Relaxed structures from a DFT study of these cases:
- an O vacancy near the interface of amorphous SiO2 on amorphous InGaZnO4
- an O vacancy with added H and F near the interface of amorphous SiO2 on amorphous InGaZnO4

They can include metastable forms and reference structures, such as a clean host or a free molecule. Learned potentials proposed many of the starting structures, and made any amorphous part.

A periodic cell (FGa20HIn20O149Si35Zn20, charge +2), relaxed in r2SCAN:
246
Lattice="11 0 0 0 11 0 0 0 26.3236" pbc="T T T"
Si 9.332 10.092 0.128
O 4.744 10.274 0.107
O 7.639 9.97 0.215
O 6.735 1.891 0.41
O 9.787 0.55 0.516
O 1.561 7.465 0.515
Zn 8.856 2.151 0.572
O 4.658 3.74 0.577
Zn 0.457 5.779 0.575
Ga 6.286 0.157 0.734
O 2.153 2.502 0.733
O 2.085 10.406 0.82
In 5.411 5.794 0.906
O 9.549 6.015 0.99
O 6.626 7.482 1.162
O 10.022 9.027 1.175
In 8.624 7.575 1.859
Ga 0.922 8.727 1.872
Zn 3.02 3.872 1.953
In 1.875 0.997 2.185
O 9.092 3.221 2.171
O 1.082 4.734 2.205
O 6.045 10.81 2.508
Zn 4.6 9.393 2.645
O 4.313 5.413 2.677
O 2.722 8.457 2.824
Ga 10.72 3.611 2.87
O 10.993 7.478 3.088
O 6.033 2.848 3.203
O 0.72 10.246 3.154
O 3.494 10.941 3.337
O 0.507 2.041 3.41
Zn 7.88 2.461 3.405
O 3.173 2.554 3.446
O 8.172 8.559 3.647
Zn 3.676 6.997 3.729
Ga 5.559 4.519 3.777
Zn 7.415 10.301 3.836
O 7.025 5.631 3.891
Zn 0.83 5.91 3.878
In 5.022 1.219 4.001
Ga 2.245 9.825 4.136
O 8.547 0.845 4.24
O 5.138 8.252 4.243
O 10.378 4.522 4.519
In 10.623 0.601 4.665
Zn 6.847 7.426 4.781
In 9.972 8.169 4.766
O 2.428 6.143 4.959
Ga 2.51 2.194 5.132
In 8.419 4.946 5.33
O 6.201 10.93 5.301
O 1.712 0.552 5.428
O 4.789 4.603 5.458
O 7.286 3.189 5.673
O 2.638 9.015 5.706
O 8.587 6.967 5.841
O 10.436 9.852 5.785
O 4.212 1.869 5.917
Zn 5.048 9.362 5.926
O 0.218 7.016 6.112
O 10.046 1.826 6.349
O 1.833 3.538 6.286
Zn 10.816 3.618 6.333
Ga 3.15 4.942 6.257
In 7.869 1.204 6.364
Ga 1.94 7.508 6.508
Ga 5.656 3.525 6.736
O 6.187 7.972 6.913
O 9.399 4.78 7.3
In 1.979 10.47 7.253
O 3.199 6.413 7.417
Ga 10.029 6.6 7.487
Ga 4.489 0.976 7.632
O 4.247 10.149 7.557
O 6.1 1.865 7.655
Zn 9.969 9.836 7.657
O 8.055 10.502 7.659
O 6.446 4.917 7.83
O 3.945 3.883 7.862
Ga 7.533 8.74 7.866
Zn 5.246 6.605 7.986
O 1.623 8.579 8.18
O 2.736 1.232 8.28
O 9.22 8.075 8.297
Zn 10.308 1.627 8.357
Ga 2.337 3.023 8.386
O 8.45 2.252 8.521
O 0.294 10.959 8.46
Ga 7.939 4.07 8.634
O 0.511 3.203 8.748
O 0.451 6.098 8.723
Ga 6.828 1.497 9.432
In 2.325 6.954 9.424
O 4.392 7.633 9.485
O 5.052 0.677 9.704
Zn 4.821 4.075 9.738
Ga 10.824 4.663 9.663
O 6.893 8.88 9.728
In 4.667 9.623 9.709
O 8.986 4.952 9.92
Zn 0.885 9.615 9.962
O 6.607 3.32 10.071
H 6.72 7.919 10.087
O 3.089 3.074 10.202
O 3.614 5.551 10.584
O 6.492 6.521 10.656
O 2.776 10.112 10.689
In 3.03 1.133 10.802
O 7.608 0.683 10.906
O 10.311 10.38 10.852
O 1.416 8 11.094
In 8.394 9.7 11.057
Ga 8.121 5.983 11.178
O 0.603 4.973 11.312
Ga 4.831 6.728 11.416
O 9.686 2.564 11.49
Zn 2.455 4.277 11.565
O 9.124 7.39 11.72
Ga 10.513 0.943 11.838
O 1.228 1.614 11.929
In 7.671 2.594 11.961
O 4.742 8.538 12.037
In 0.214 6.911 12.39
F 7.759 4.728 12.514
Zn 10.742 3.793 12.63
O 5.713 2.638 12.683
In 2.706 9.039 12.714
O 3.6 0.949 12.845
O 7.618 9.446 12.963
O 4.559 5.764 13.144
O 9.885 0.041 13.411
Si 5.002 1.399 13.539
O 2.465 4.253 13.48
O 2.182 6.987 13.463
Ga 5.756 9.142 13.547
O 5.941 0.092 13.636
O 10.277 5.479 13.621
Zn 8.601 7.902 13.646
O 10.521 8.42 13.746
O 1.376 10.327 13.79
Si 3.075 5.715 13.912
Zn 7.893 0.163 13.999
In 1.848 1.639 13.991
O 8.211 2.092 14.08
O 10.88 2.6 14.127
Si 10.842 9.937 14.177
In 5.331 4.038 14.357
O 6.581 7.65 14.368
O 4.061 9.231 14.504
O 4.632 2.186 14.889
Si 9.504 2.548 14.994
Si 9.811 5.46 15.172
O 8.672 6.648 15.336
O 6.548 5.125 15.432
O 9.173 4.035 15.539
O 3.511 5.629 15.491
Si 7.005 6.63 15.558
O 10.392 10.07 15.736
O 1.96 1.908 15.958
O 0.068 5.747 16.123
Si 4.063 9.653 16.092
O 9.738 1.575 16.257
O 5.408 10.532 16.273
O 7.903 10.803 16.386
O 2.76 10.476 16.538
Si 9.512 0.039 16.685
O 4.444 3.758 16.982
O 6.642 7.242 17
Si 3.578 5.117 17.053
O 4.249 8.385 17.055
Si 6.517 0.178 17.227
Si 2.422 0.96 17.154
O 6.281 1.777 17.341
O 2.079 4.916 17.608
Si 0.571 5.525 17.637
Si 4.945 2.526 17.915
Si 5.286 7.45 17.87
O 3.74 1.46 17.977
O 4.438 6.083 18.021
O 9.864 10.77 18.22
O 1.248 0.855 18.256
O 0.596 7.004 18.287
O 10.573 4.56 18.468
O 6.524 10.539 18.708
Si 10.886 0.706 19.09
O 10.066 2.087 19.278
O 5.806 8.075 19.273
O 5.343 3.117 19.369
O 2.629 8.102 19.594
Si 1.179 7.39 19.733
Si 10.338 3.596 19.753
Si 5.913 9.596 19.877
O 4.379 9.955 20.27
O 3.135 4.022 20.413
O 0.22 0.048 20.513
O 0.194 8.415 20.499
O 1.357 6.035 20.583
O 0.668 3.523 20.654
Si 4.716 3.861 20.651
O 9.125 4.146 20.698
Si 3.361 8.841 20.845
O 5.284 5.369 20.855
Si 1.788 4.573 21.088
O 6.75 9.754 21.239
Si 0.628 9.735 21.349
O 4.085 7.68 21.735
O 2.215 9.623 21.676
O 4.985 3.005 21.993
Si 5.032 6.41 22.07
Si 8.84 3.976 22.284
O 6.497 6.954 22.439
O 7.555 3.044 22.534
O 1.936 4.678 22.687
O 6.101 0.829 22.838
O 10.88 9.784 22.759
Si 6.786 10.364 22.763
O 8.92 8.039 22.873
Si 6.124 2.426 22.978
O 10.181 3.422 22.995
O 8.559 5.408 23.061
O 8.37 10.608 23.067
Si 7.868 6.886 23.244
O 4.379 5.559 23.319
Si 9.462 9.479 23.421
O 6.123 9.385 23.846
Si 2.934 5.042 23.888
O 5.777 2.865 24.508
Si 10.587 3.419 24.567
O 2.365 6.329 24.713
O 0.751 2.328 24.817
O 2.983 3.686 24.798
O 7.586 6.929 24.855
O 9.701 9.461 25.011
O 2.838 9.072 25.079
O 3.005 0.908 25.155
O 10.92 4.904 25.181
O 9.143 3.148 25.305
Si 2.256 2.358 25.432
In 8.72 5.25 25.613
In 6.191 8.453 25.633
Si 2.757 7.555 25.697
Si 3.149 10.454 25.909
Si 5.956 3.202 26.078
O 4.313 7.267 26.175
O 6.888 4.54 26.304

A periodic cell (FGa20HIn20O149Si35Zn20, charge +2), relaxed in r2SCAN:
246
Lattice="11 0 0 0 11 0 0 0 26.3236" pbc="T T T"
O 6.891 4.546 0.008
Si 9.336 10.088 0.132
O 4.746 10.277 0.103
O 7.642 9.966 0.204
O 6.731 1.892 0.42
O 9.785 0.544 0.538
O 1.552 7.47 0.513
Zn 8.852 2.145 0.562
O 4.655 3.748 0.582
Zn 0.447 5.784 0.562
Ga 6.292 0.153 0.728
O 2.156 2.5 0.721
O 2.095 10.408 0.807
In 5.401 5.804 0.904
O 9.539 6.012 0.992
O 6.61 7.496 1.17
O 10.009 9.019 1.19
Zn 3.026 3.862 1.94
In 8.606 7.57 1.862
Ga 0.924 8.717 1.876
In 1.895 0.993 2.171
O 9.083 3.201 2.174
O 1.076 4.719 2.189
O 6.061 10.797 2.504
Zn 4.602 9.377 2.631
O 4.308 5.416 2.68
O 2.715 8.449 2.828
Ga 10.713 3.596 2.855
O 0.002 7.459 3.094
O 0.742 10.25 3.125
O 6.035 2.849 3.188
O 3.509 10.925 3.329
O 0.517 2.036 3.399
Zn 7.877 2.427 3.405
O 3.181 2.541 3.436
Zn 3.67 6.997 3.744
O 8.17 8.508 3.689
Ga 5.549 4.514 3.773
Zn 0.845 5.88 3.846
Zn 7.41 10.258 3.838
O 7.014 5.632 3.932
In 5.036 1.208 3.982
Ga 2.25 9.824 4.144
O 8.558 0.801 4.227
O 5.139 8.249 4.234
O 10.367 4.492 4.515
In 10.638 0.565 4.604
Zn 6.829 7.409 4.845
In 9.972 8.099 4.778
O 2.406 6.136 4.967
Ga 2.534 2.17 5.129
In 8.399 4.906 5.334
O 6.204 10.92 5.297
O 1.743 0.523 5.409
O 4.765 4.59 5.447
O 7.275 3.134 5.645
O 2.671 8.983 5.702
O 10.613 9.78 5.707
O 4.247 1.874 5.909
O 8.621 6.929 5.919
Zn 5.042 9.349 5.924
Ga 3.124 4.917 6.25
O 0.198 6.994 6.176
O 1.822 3.504 6.273
Zn 10.805 3.512 6.283
In 7.852 1.162 6.352
O 10.055 1.701 6.369
Ga 1.926 7.498 6.521
Ga 5.634 3.482 6.707
O 6.163 7.925 6.884
In 2.025 10.434 7.249
O 9.399 4.649 7.266
O 3.168 6.373 7.431
O 8.158 10.265 7.43
Ga 9.979 6.471 7.477
Zn 10.017 10.09 7.47
Ga 4.489 0.958 7.643
O 4.279 10.129 7.576
O 6.116 1.813 7.651
O 6.472 4.898 7.749
O 3.946 3.855 7.854
Zn 5.194 6.572 7.94
Ga 7.458 8.65 7.966
O 2.734 1.213 8.22
O 1.625 8.561 8.176
Zn 10.318 1.63 8.434
Ga 2.344 2.982 8.393
O 8.44 2.176 8.507
O 0.34 10.95 8.465
Ga 7.933 4.008 8.59
O 8.795 7.455 8.62
O 0.525 3.171 8.77
O 0.395 6.079 8.765
In 2.312 6.96 9.436
Ga 6.756 1.524 9.473
O 4.403 7.611 9.492
O 5.006 0.722 9.725
Zn 4.791 4.042 9.738
Ga 10.838 4.606 9.705
O 6.863 9.091 9.704
In 4.718 9.622 9.752
O 8.98 4.869 9.932
O 6.602 3.368 9.993
Zn 0.903 9.677 10.029
O 3.08 3.051 10.198
Ga 8.45 6.585 10.297
H 6.532 7.626 10.293
O 3.643 5.527 10.588
O 6.592 6.681 10.648
O 2.818 10.138 10.736
O 10.322 10.522 10.829
O 7.609 0.791 10.923
In 3.094 1.148 10.945
In 8.383 9.836 11.035
O 1.425 8.025 11.082
O 0.609 5.011 11.336
Ga 4.822 6.717 11.44
O 9.74 2.63 11.465
Zn 2.432 4.269 11.548
O 9.228 7.589 11.56
Ga 10.574 1.017 11.909
In 7.718 2.731 11.89
O 1.274 1.713 11.985
O 4.759 8.521 12.041
In 0.229 6.962 12.415
O 5.709 2.583 12.472
Zn 10.638 3.908 12.652
F 7.45 4.665 12.756
In 2.724 9.018 12.755
O 7.608 9.491 12.922
O 3.593 1.071 13.004
O 4.599 5.721 13.121
O 9.886 0.078 13.416
O 2.233 6.911 13.399
Si 5.071 1.499 13.549
O 2.469 4.205 13.475
Zn 8.539 7.867 13.521
O 5.934 0.13 13.647
O 10.182 5.572 13.618
Ga 5.773 9.185 13.55
O 1.352 10.244 13.724
O 10.435 8.418 13.752
Si 3.128 5.655 13.926
Zn 7.889 0.216 13.954
In 1.927 2.036 14.023
O 8.203 2.153 14.043
O 10.856 2.704 14.136
In 5.819 4.144 14.105
Si 10.831 9.934 14.16
O 6.618 7.671 14.319
O 4.086 9.226 14.514
O 4.939 2.423 14.848
Si 9.472 2.604 14.994
Si 9.765 5.52 15.195
O 8.654 6.707 15.407
O 9.106 4.089 15.529
O 3.465 5.658 15.5
O 6.415 5.278 15.61
Si 6.996 6.744 15.612
O 10.398 10.102 15.723
O 2.056 2.07 15.999
O 0.062 5.745 16.11
Si 4.049 9.716 16.089
O 9.724 1.611 16.234
O 5.401 10.583 16.267
O 7.901 10.829 16.39
O 2.745 10.576 16.454
Si 9.511 0.067 16.666
Si 3.598 5.14 17.047
O 6.612 7.482 16.988
Si 2.45 1.034 17.147
O 4.409 3.765 17.072
O 4.176 8.489 17.115
Si 6.518 0.204 17.234
O 6.302 1.8 17.379
O 2.091 4.977 17.624
Si 0.58 5.556 17.63
Si 5.248 7.543 17.875
O 3.774 1.44 18.008
Si 4.96 2.541 17.952
O 4.467 6.141 17.979
O 1.246 0.917 18.215
O 9.876 10.807 18.201
O 0.58 7.039 18.28
O 10.578 4.591 18.464
O 6.508 10.546 18.709
Si 10.898 0.742 19.066
O 10.069 2.116 19.274
O 5.76 8.104 19.311
O 5.366 3.1 19.422
O 2.62 8.136 19.604
Si 10.34 3.626 19.746
Si 1.17 7.419 19.725
Si 5.896 9.628 19.895
O 4.369 9.993 20.314
O 3.136 4.041 20.408
O 0.25 0.073 20.48
O 0.181 8.437 20.497
O 1.357 6.063 20.575
O 0.664 3.552 20.654
Si 4.714 3.874 20.668
O 9.123 4.171 20.694
O 5.279 5.385 20.868
Si 3.35 8.865 20.862
Si 1.79 4.6 21.076
O 6.751 9.787 21.25
Si 0.62 9.762 21.337
O 4.071 7.696 21.748
O 2.198 9.634 21.697
O 4.959 3.036 22.03
Si 5.026 6.431 22.074
Si 8.832 3.991 22.275
O 6.493 6.979 22.442
O 7.543 3.064 22.525
O 1.942 4.702 22.678
O 10.849 9.834 22.735
Si 6.767 10.384 22.777
O 6.087 0.851 22.852
O 8.917 8.056 22.887
Si 6.115 2.448 22.986
O 10.169 3.431 22.991
O 8.553 5.421 23.066
O 8.344 10.621 23.115
Si 7.864 6.901 23.245
O 4.383 5.585 23.334
Si 9.455 9.5 23.428
O 6.086 9.402 23.848
Si 2.937 5.052 23.883
O 5.789 2.886 24.522
Si 10.581 3.424 24.559
O 2.357 6.326 24.724
O 0.748 2.335 24.811
O 2.984 3.689 24.788
O 7.576 6.936 24.859
O 9.728 9.469 25.017
O 3.006 0.911 25.14
O 2.839 9.073 25.07
O 10.908 4.91 25.176
O 9.139 3.149 25.304
Si 2.257 2.361 25.417
In 8.712 5.253 25.605
In 6.179 8.457 25.626
Si 2.75 7.559 25.694
Si 3.153 10.457 25.894
Si 5.959 3.209 26.091
O 4.304 7.275 26.18

A periodic cell (FGa20HIn20O149Si35Zn20), relaxed in r2SCAN:
246
Lattice="11 0 0 0 11 0 0 0 26.3236" pbc="T T T"
O 4.761 10.31 0.028
Si 9.318 10.077 0.117
O 7.627 9.989 0.179
O 9.789 0.547 0.432
O 6.736 1.903 0.391
O 1.541 7.485 0.499
Zn 8.856 2.143 0.58
O 4.643 3.745 0.559
Zn 0.46 5.781 0.578
Ga 6.277 0.172 0.724
O 2.142 2.517 0.709
O 2.115 10.448 0.794
In 5.4 5.808 0.931
O 9.56 6.015 0.993
O 6.654 7.471 1.143
O 9.99 9.029 1.183
In 8.636 7.545 1.928
Ga 0.89 8.704 1.908
Zn 2.994 3.886 1.961
In 1.878 1.005 2.179
O 9.063 3.232 2.155
O 1.068 4.739 2.192
O 6.032 10.805 2.484
O 4.28 5.411 2.67
Zn 4.59 9.386 2.671
O 2.669 8.453 2.828
Ga 10.698 3.612 2.857
O 10.931 7.464 3.091
O 0.705 10.247 3.132
O 6.011 2.865 3.168
O 3.488 10.932 3.325
O 0.467 2.027 3.36
O 3.143 2.543 3.425
Zn 7.861 2.478 3.426
Zn 3.647 6.999 3.732
O 8.152 8.556 3.686
Ga 5.549 4.533 3.772
Zn 7.391 10.298 3.836
O 7.013 5.654 3.875
Zn 0.792 5.906 3.903
In 5.013 1.229 3.986
Ga 2.222 9.843 4.143
O 8.537 0.839 4.214
O 5.114 8.241 4.222
O 10.368 4.515 4.507
In 10.608 0.601 4.656
Zn 6.823 7.425 4.833
In 9.953 8.177 4.806
O 2.406 6.141 4.954
Ga 2.504 2.198 5.13
In 8.408 4.942 5.32
O 6.17 10.931 5.28
O 1.708 0.55 5.399
O 4.77 4.608 5.448
O 7.268 3.18 5.638
O 2.64 9.016 5.703
O 10.516 9.848 5.801
O 4.204 1.877 5.902
O 8.591 6.948 5.871
Zn 5.02 9.364 5.912
O 0.209 6.998 6.122
In 7.852 1.195 6.348
O 10.034 1.822 6.338
O 1.813 3.537 6.274
Zn 10.8 3.614 6.337
Ga 3.127 4.94 6.252
Ga 1.925 7.515 6.51
Ga 5.64 3.523 6.723
O 6.175 7.966 6.867
In 1.948 10.469 7.246
O 9.381 4.766 7.312
O 3.188 6.414 7.412
Ga 9.996 6.602 7.494
Ga 4.473 0.969 7.621
O 6.085 1.863 7.64
O 4.245 10.14 7.562
O 8.06 10.494 7.608
Zn 9.95 9.822 7.658
O 6.438 4.918 7.812
O 3.926 3.876 7.855
Zn 5.215 6.61 7.935
Ga 7.483 8.747 7.901
O 1.622 8.572 8.188
O 2.721 1.224 8.255
Zn 10.288 1.612 8.349
O 9.194 8.075 8.32
Ga 2.319 3.01 8.388
O 8.433 2.245 8.521
O 0.277 10.949 8.479
Ga 7.939 4.069 8.6
O 0.492 3.187 8.746
O 0.416 6.1 8.745
Ga 6.803 1.506 9.418
In 2.308 6.932 9.424
O 4.393 7.583 9.522
O 5.037 0.701 9.706
Zn 4.793 4.054 9.715
Ga 10.826 4.644 9.669
O 6.836 8.895 9.684
In 4.728 9.603 9.687
O 8.976 4.893 9.956
Zn 0.899 9.604 9.963
O 6.599 3.343 10.06
O 3.07 3.048 10.204
H 6.652 7.477 10.282
O 3.612 5.508 10.615
O 6.528 6.567 10.748
O 2.812 10.092 10.709
In 3.07 1.11 10.822
O 7.61 0.708 10.901
In 8.347 9.694 10.905
O 10.31 10.329 10.882
O 1.429 7.989 11.117
Ga 8.196 5.947 11.218
O 0.604 4.955 11.327
Ga 4.754 6.744 11.411
O 9.719 2.55 11.508
Zn 2.448 4.238 11.579
Ga 10.53 0.907 11.81
O 9.167 7.348 11.754
In 7.694 2.616 11.892
O 1.239 1.59 11.95
O 4.746 8.519 12.071
In 0.235 6.892 12.41
O 5.736 2.625 12.636
Zn 10.784 3.76 12.646
F 7.644 4.751 12.55
In 2.706 9.031 12.709
O 3.616 0.99 12.906
O 7.613 9.451 12.866
O 4.573 5.763 13.167
O 9.925 0.056 13.439
O 2.471 4.234 13.501
O 2.192 6.962 13.488
Ga 5.777 9.156 13.537
Si 5.038 1.426 13.564
O 10.26 5.449 13.628
Zn 8.611 7.95 13.617
O 5.957 0.099 13.655
Zn 7.927 0.189 13.796
O 10.53 8.415 13.778
O 1.396 10.318 13.841
Si 3.085 5.688 13.939
In 1.839 1.623 14.002
O 8.218 2.108 14.058
O 10.896 2.615 14.183
In 5.483 4.076 14.241
Si 10.857 9.932 14.202
O 6.652 7.712 14.412
O 4.086 9.231 14.523
O 4.777 2.259 14.909
Si 9.494 2.541 15.001
Si 9.812 5.44 15.18
O 8.703 6.645 15.377
O 6.513 5.188 15.487
O 3.496 5.642 15.522
O 9.151 4.026 15.561
Si 7.046 6.67 15.593
O 10.399 10.065 15.762
O 2.032 1.904 15.968
O 0.091 5.705 16.115
Si 4.082 9.655 16.102
O 9.712 1.565 16.269
O 5.4 10.566 16.298
O 7.907 10.765 16.466
O 2.769 10.454 16.574
Si 9.506 0.026 16.701
O 4.434 3.751 17.038
O 6.688 7.278 17.044
Si 3.598 5.12 17.066
O 4.282 8.393 17.074
Si 2.458 0.95 17.168
Si 6.524 0.182 17.252
O 6.312 1.784 17.378
O 2.099 4.941 17.648
Si 0.586 5.523 17.632
Si 4.963 2.519 17.934
Si 5.313 7.456 17.887
O 3.775 1.432 18.004
O 4.471 6.087 18.03
O 9.901 10.764 18.233
O 1.278 0.873 18.27
O 0.577 7.013 18.27
O 10.586 4.561 18.47
O 6.497 10.548 18.738
Si 10.914 0.708 19.091
O 10.088 2.085 19.279
O 5.803 8.074 19.307
O 5.356 3.095 19.4
O 2.614 8.117 19.582
Si 1.165 7.401 19.712
Si 10.347 3.596 19.75
Si 5.904 9.598 19.9
O 4.37 9.949 20.302
O 3.138 4.033 20.413
O 0.245 0.056 20.521
O 0.18 8.423 20.485
O 1.35 6.046 20.559
O 0.671 3.535 20.661
Si 4.715 3.85 20.663
O 9.119 4.133 20.679
Si 3.348 8.827 20.849
O 5.297 5.353 20.866
Si 1.79 4.591 21.082
O 6.754 9.765 21.25
Si 0.622 9.731 21.352
O 4.062 7.651 21.721
O 2.204 9.598 21.689
O 4.96 2.99 22.007
Si 5.032 6.402 22.07
Si 8.824 3.974 22.266
O 6.489 6.971 22.421
O 7.537 3.04 22.506
O 1.937 4.721 22.675
O 8.912 8.038 22.84
O 10.867 9.781 22.756
Si 6.786 10.362 22.779
O 6.098 0.826 22.853
Si 6.114 2.425 22.985
O 10.161 3.423 22.983
O 8.543 5.413 23.006
O 8.37 10.608 23.081
Si 7.862 6.885 23.227
O 4.385 5.559 23.321
Si 9.452 9.465 23.424
O 6.125 9.363 23.836
Si 2.929 5.067 23.89
O 5.777 2.882 24.503
Si 10.573 3.436 24.558
O 2.368 6.361 24.699
O 0.745 2.349 24.788
O 2.972 3.704 24.778
O 7.59 6.923 24.832
O 9.69 9.408 25.008
O 2.998 0.933 25.105
O 2.833 9.093 25.06
O 10.911 4.924 25.155
O 9.137 3.16 25.304
Si 2.247 2.373 25.416
In 8.709 5.26 25.641
In 6.194 8.46 25.648
Si 2.749 7.584 25.7
Si 3.158 10.485 25.879
Si 5.948 3.215 26.081
O 4.302 7.288 26.182
O 6.871 4.557 26.295

A periodic cell (FGa20HIn20O149Si35Zn20), relaxed in r2SCAN:
246
Lattice="11 0 0 0 11 0 0 0 26.3236" pbc="T T T"
O 6.877 4.551 0.019
Si 9.323 10.069 0.095
O 4.714 10.304 0.131
O 7.628 9.99 0.156
O 9.798 0.538 0.414
O 6.729 1.902 0.398
Zn 8.863 2.13 0.546
O 1.552 7.473 0.523
O 4.633 3.748 0.572
Zn 0.47 5.78 0.58
Ga 6.283 0.165 0.725
O 2.094 2.508 0.705
O 2.045 10.416 0.794
In 5.431 5.815 0.974
O 9.577 6.006 1.031
O 6.704 7.468 1.161
O 10 9.03 1.167
Zn 3.014 3.896 1.923
Ga 0.899 8.744 1.903
In 8.684 7.553 1.985
O 9.147 3.177 2.14
In 1.866 1.005 2.172
O 1.102 4.754 2.202
O 6.077 10.841 2.499
Zn 4.594 9.421 2.624
O 4.305 5.422 2.695
O 2.643 8.482 2.84
Ga 10.744 3.626 2.882
O 10.914 7.506 3.111
O 0.705 10.302 3.145
O 6.085 2.913 3.213
O 3.493 10.948 3.284
Zn 7.913 2.444 3.378
O 3.215 2.551 3.359
O 0.572 2.087 3.481
Zn 3.656 7.031 3.708
O 8.175 8.584 3.743
Ga 5.573 4.568 3.816
In 5.017 1.268 3.925
O 7.051 5.681 3.891
Zn 0.807 5.946 3.893
Zn 7.372 10.314 3.913
O 5.131 8.269 4.159
Ga 2.233 9.879 4.156
O 8.557 0.847 4.262
O 10.361 4.563 4.496
In 10.64 0.61 4.705
Zn 6.822 7.44 4.829
O 2.416 6.209 4.946
In 9.97 8.196 4.866
Ga 2.467 2.268 5.032
In 8.422 4.955 5.341
O 6.091 10.981 5.294
O 1.797 0.579 5.406
O 4.807 4.701 5.492
O 2.718 9.046 5.708
O 4.234 2.007 5.841
O 7.253 3.222 5.772
O 10.729 9.827 5.825
O 8.613 6.961 5.949
Zn 4.979 9.35 5.877
O 1.813 3.615 6.123
O 0.22 6.988 6.166
O 10.072 1.879 6.341
Zn 10.854 3.666 6.324
Ga 3.121 4.971 6.251
In 7.865 1.25 6.386
Ga 1.94 7.549 6.483
Ga 5.594 3.521 6.759
O 6.171 7.955 6.8
O 8.19 10.413 7.31
In 1.982 10.498 7.256
Ga 4.487 0.964 7.392
O 9.377 4.75 7.354
O 3.172 6.447 7.412
Ga 9.994 6.615 7.543
O 4.295 10.159 7.584
Zn 10.04 9.822 7.663
O 6.054 1.81 7.754
Ga 7.505 8.763 7.798
O 3.897 3.932 7.857
O 6.378 4.851 7.955
Zn 5.209 6.696 7.953
O 1.608 8.598 8.179
O 2.852 1.229 8.286
Zn 10.363 1.661 8.328
O 9.199 8.111 8.379
O 0.335 0.004 8.479
O 8.45 2.159 8.538
Ga 2.452 2.998 8.572
Ga 7.968 3.997 8.569
O 0.607 3.212 8.759
O 0.336 6.102 8.822
In 2.262 6.936 9.402
Ga 6.821 1.399 9.541
O 4.371 7.644 9.495
O 6.856 9.118 9.508
Zn 5.011 4.348 9.637
Ga 10.811 4.592 9.729
In 4.787 9.63 9.712
O 8.927 4.758 10.046
Zn 0.986 9.606 9.954
O 5.172 0.635 10.107
O 6.641 3.219 10.126
O 3.286 3.025 10.309
O 3.515 5.583 10.545
O 6.259 5.979 10.617
In 8.452 9.435 10.762
O 2.843 10.059 10.751
O 10.349 10.235 10.8
In 3.166 1.067 10.908
O 7.872 0.74 11.034
Ga 7.97 5.969 11.079
O 1.413 7.973 11.119
O 0.661 4.968 11.323
Ga 4.766 6.776 11.285
O 10.034 2.608 11.39
H 5.505 2.517 11.511
Zn 2.539 4.266 11.559
O 9.044 7.293 11.637
Ga 10.578 0.849 11.665
In 8.035 2.816 11.724
O 1.312 1.426 11.943
O 4.75 8.464 12.092
O 5.786 2.52 12.445
In 0.192 6.854 12.356
Zn 0.065 3.764 12.745
F 7.565 4.769 12.673
In 2.698 8.936 12.719
O 7.535 9.362 12.662
O 3.66 1.06 13.044
Zn 7.912 0.258 13.14
O 4.505 5.681 13.126
O 9.928 0.051 13.3
O 2.324 4.236 13.471
O 2.16 6.936 13.497
Zn 8.534 7.931 13.548
Ga 5.78 9.159 13.527
Si 5.123 1.425 13.608
O 10.248 5.432 13.607
O 6.007 0.083 13.654
O 10.432 8.389 13.65
O 8.251 2.153 13.804
Si 3.035 5.637 13.94
O 1.347 10.219 13.853
In 1.77 1.435 14.01
In 5.743 4.254 14.084
Si 10.768 9.895 14.111
O 10.914 2.546 14.206
O 6.71 7.799 14.485
O 4.078 9.243 14.519
O 5.204 2.439 14.823
Si 9.437 2.498 14.889
Si 9.793 5.4 15.158
O 8.727 6.629 15.409
O 9.086 3.982 15.46
O 3.446 5.607 15.515
O 6.447 5.313 15.584
O 10.251 10.011 15.647
Si 7.09 6.751 15.68
O 2.27 1.89 15.881
O 9.53 1.496 16.146
O 0.08 5.592 16.102
Si 4.059 9.655 16.105
O 5.32 10.641 16.299
O 2.726 10.415 16.61
O 7.826 10.639 16.615
Si 9.406 10.965 16.642
Si 2.504 0.953 17.148
O 4.411 3.71 17.055
Si 3.602 5.092 17.05
O 6.738 7.358 17.131
O 4.305 8.394 17.067
Si 6.457 0.164 17.305
O 6.318 1.773 17.436
Si 0.578 5.458 17.624
O 2.107 4.928 17.664
Si 5.312 7.457 17.912
O 3.79 1.397 18.044
Si 4.964 2.51 17.968
O 4.493 6.071 17.992
O 9.963 10.737 18.132
O 1.246 1.014 18.153
O 0.517 6.952 18.256
O 10.592 4.482 18.461
O 6.334 10.542 18.793
Si 10.929 0.699 19.005
O 10.05 2.028 19.285
O 5.333 3.096 19.434
O 5.719 8.053 19.368
O 2.536 8.047 19.606
Si 1.073 7.349 19.71
Si 10.336 3.537 19.751
Si 5.79 9.581 19.957
O 0.343 0.006 20.392
O 3.115 4.079 20.434
O 4.254 9.902 20.37
O 0.082 8.386 20.457
O 1.227 6.004 20.581
O 0.659 3.474 20.672
Si 4.688 3.857 20.687
O 9.101 4.088 20.661
O 5.309 5.342 20.895
Si 3.256 8.749 20.887
Si 1.741 4.571 21.101
Si 0.554 9.699 21.3
O 6.649 9.762 21.303
O 2.099 9.479 21.743
O 3.989 7.585 21.753
O 4.911 2.993 22.033
Si 5.004 6.377 22.101
Si 8.79 3.957 22.246
O 7.503 3.02 22.497
O 6.437 6.992 22.471
O 1.902 4.713 22.695
O 10.734 9.868 22.656
O 8.866 8.043 22.833
Si 6.681 10.359 22.829
O 6.016 0.833 22.899
O 8.506 5.41 22.949
Si 6.075 2.432 23.001
O 10.13 3.425 22.975
O 8.259 10.598 23.149
Si 7.84 6.87 23.221
O 4.37 5.515 23.343
Si 9.386 9.479 23.409
Si 2.912 5.034 23.905
O 6.005 9.376 23.894
O 5.773 2.913 24.519
Si 10.548 3.438 24.546
O 2.375 6.324 24.74
O 0.71 2.338 24.775
O 2.953 3.663 24.779
O 7.601 6.899 24.834
O 9.702 9.408 24.982
O 2.964 0.9 25.127
O 2.842 9.064 25.084
O 10.894 4.919 25.158
O 9.109 3.17 25.29
Si 2.208 2.345 25.414
In 8.71 5.265 25.683
Si 2.762 7.556 25.727
In 6.211 8.43 25.667
Si 3.129 10.457 25.908
Si 5.941 3.221 26.099
O 4.317 7.272 26.214
